Relaxed crystal structures

GdHO (Pnma), relaxed in PBE:
{"group": "Pnma", "cell": {"a": 7.669, "b": 3.837, "c": 5.426}, "sites": [["Gd", "4c", 0.1265, 0.25, 0.2772], ["O", "4c", 0.3569, 0.25, 0.0088], ["H", "4c", 0.3973, 0.25, 0.5093]]}

Gd2CO (I41/amd), relaxed in PBE:
{"group": "I4_1/amd", "origin": 1, "cell": {"a": 5.022, "c": 10.16}, "sites": [["C", "4a", 0, 0, 0], ["O", "4b", 0, 0, 0.5], ["Gd", "8e", 0, 0, 0.2472]]}

Gd7O3N5 (R3m), relaxed in PBE:
{"group": "R3m", "cell": {"a": 7.002, "c": 17.132}, "sites": [["Gd", "9b", 0.5019, 0.4981, 0], ["Gd", "9b", 0.4966, 0.5034, 0.5054], ["Gd", "3a", 0, 0, 0.5009], ["N", "3a", 0, 0, 0.2487], ["N", "3a", 0, 0, 0.7483], ["O", "9b", 0.179, 0.821, 0.0842], ["N", "9b", 0.8255, 0.1745, 0.9099]]}

Gd2O3 (P-3m1), relaxed in PBE:
{"group": "P-3m1", "cell": {"a": 3.741, "c": 5.963}, "sites": [["Gd", "2d", "1/3", "2/3", 0.2489], ["O", "2d", "1/3", "2/3", 0.6453], ["O", "1a", 0, 0, 0]]}

Gd2CO (R-3m), relaxed in PBE:
{"group": "R-3m", "cell": {"a": 3.579, "c": 17.441}, "sites": [["C", "3a", 0, 0, 0], ["O", "3b", 0, 0, 0.5], ["Gd", "6c", 0, 0, 0.2524]]}

Gd4CO4 (R-3m), relaxed in PBE:
{"group": "R-3m", "cell": {"a": 3.666, "c": 35.551}, "sites": [["C", "3a", 0, 0, 0], ["Gd", "6c", 0, 0, 0.2942], ["Gd", "6c", 0, 0, 0.1234], ["O", "6c", 0, 0, 0.4139], ["O", "6c", 0, 0, 0.1912]]}

Gd4O3N2 (Cm), relaxed in PBE:
{"group": "Cm", "cell": {"a": 11.734, "b": 3.492, "c": 8.784, "beta": 124.1}, "sites": [["Gd", "2a", 0.2369, 0, 0.3136], ["Gd", "2a", 0.7755, 0, 0.6946], ["Gd", "2a", 0.5938, 0, 0.8832], ["Gd", "2a", 0.4217, 0, 0.1127], ["N", "2a", 0.0098, 0, 0.0127], ["N", "2a", 0.2079, 0, 0.8251], ["O", "2a", 0.8106, 0, 0.1961], ["O", "2a", 0.6429, 0, 0.3759], ["O", "2a", 0.3743, 0, 0.6311]]}

Gd9O3N7 (Cm), relaxed in PBE:
{"group": "Cm", "cell": {"a": 11.689, "b": 3.505, "c": 17.453, "beta": 121.64}, "sites": [["Gd", "2a", 0.7858, 0, 0.8499], ["Gd", "2a", 0.5984, 0, 0.9451], ["Gd", "2a", 0.4117, 0, 0.0527], ["Gd", "2a", 0.2184, 0, 0.1516], ["Gd", "2a", 0.0272, 0, 0.2545], ["Gd", "2a", 0.8357, 0, 0.3568], ["Gd", "2a", 0.6428, 0, 0.4565], ["Gd", "2a", 0.4584, 0, 0.5631], ["Gd", "2a", 0.2681, 0, 0.6659], ["N", "2a", 0.2142, 0, 0.9129], ["N", "2a", 0.0124, 0, 0.005], ["N", "2a", 0.8223, 0, 0.1107], ["N", "2a", 0.6302, 0, 0.2116], ["N", "2a", 0.4375, 0, 0.3133], ["N", "2a", 0.2455, 0, 0.4158], ["N", "2a", 0.0508, 0, 0.5173], ["O", "2a", 0.8458, 0, 0.6058], ["O", "2a", 0.668, 0, 0.6927], ["O", "2a", 0.3885, 0, 0.8192]]}

Gd6C2O5 (C2/m), relaxed in PBE:
{"group": "C2/m", "cell": {"a": 11.806, "b": 3.533, "c": 10.418, "beta": 92.62}, "sites": [["Gd", "4i", 0.6398, 0, 0.0678], ["Gd", "4i", 0.9084, 0, 0.2314], ["Gd", "4i", 0.1857, 0, 0.3647], ["C", "4i", 0.2792, 0, 0.1508], ["O", "2a", 0, 0, 0], ["O", "4i", 0.5604, 0, 0.2796], ["O", "4i", 0.8088, 0, 0.4113]]}

Gd9O6N5 (P2/m), relaxed in PBE:
{"group": "P2/m", "cell": {"a": 8.741, "b": 3.557, "c": 10.195, "beta": 98.89}, "sites": [["Gd", "1a", 0, 0, 0], ["Gd", "2n", 0.6894, 0.5, 0.0995], ["Gd", "2m", 0.3622, 0, 0.1971], ["Gd", "2n", 0.0527, 0.5, 0.3191], ["Gd", "2m", 0.7182, 0, 0.4021], ["N", "1d", 0.5, 0, 0], ["N", "2n", 0.1881, 0.5, 0.098], ["N", "2m", 0.8653, 0, 0.2005], ["O", "2n", 0.5455, 0.5, 0.2846], ["O", "2m", 0.2276, 0, 0.3675], ["O", "2n", 0.8587, 0.5, 0.4451]]}

Gd7O3N5 (Cm), relaxed in PBE:
{"group": "Cm", "cell": {"a": 11.688, "b": 3.502, "c": 12.17, "beta": 103.3}, "sites": [["Gd", "2a", 0.8581, 0, 0.8115], ["Gd", "2a", 0.6252, 0, 0.9318], ["Gd", "2a", 0.3867, 0, 0.0661], ["Gd", "2a", 0.1458, 0, 0.1915], ["Gd", "2a", 0.9051, 0, 0.3187], ["Gd", "2a", 0.6695, 0, 0.4516], ["Gd", "2a", 0.4295, 0, 0.5809], ["N", "2a", 0.2562, 0, 0.8915], ["N", "2a", 0.0103, 0, 0.0077], ["N", "2a", 0.7688, 0, 0.1398], ["N", "2a", 0.5282, 0, 0.2676], ["N", "2a", 0.2845, 0, 0.3952], ["O", "2a", 0.0363, 0, 0.5061], ["O", "2a", 0.8164, 0, 0.6152], ["O", "2a", 0.4758, 0, 0.7741]]}
